Relaxed structures: Na3CaYSe4

In Na3CaYSe4, every Se atom was replaced by S or Te. Each began in the structure of Na3CaYSe4, and the atoms and the lattice relaxed within its symmetry.

Na3CaYSe4 (P-43m), relaxed in optB88-vdW (Quantum ESPRESSO):
{"group": "P-43m", "cell": {"a": 6.521}, "sites": [["Ca", "1a", 0, 0, 0], ["Na", "3d", 0, 0, 0.5], ["Se", "4e", 0.2535, 0.2535, 0.2535], ["Y", "1b", 0.5, 0.5, 0.5]]}

Na3CaYTe4 (P-43m), relaxed in optB88-vdW (Quantum ESPRESSO):
{"group": "P-43m", "cell": {"a": 7.006}, "sites": [["Ca", "1a", 0, 0, 0], ["Na", "3d", 0, 0, 0.5], ["Te", "4e", 0.254, 0.254, 0.254], ["Y", "1b", 0.5, 0.5, 0.5]]}

Na3CaYS4 (P-43m), held on the lattice of Na3CaYSe4, relaxed in PBEsol (VASP):
{"group": "P-43m", "cell": {"a": 6.481}, "sites": [["Ca", "1a", 0, 0, 0], ["Na", "3d", 0, 0, 0.5], ["S", "4e", 0.2542, 0.2542, 0.2542], ["Y", "1b", 0.5, 0.5, 0.5]]}
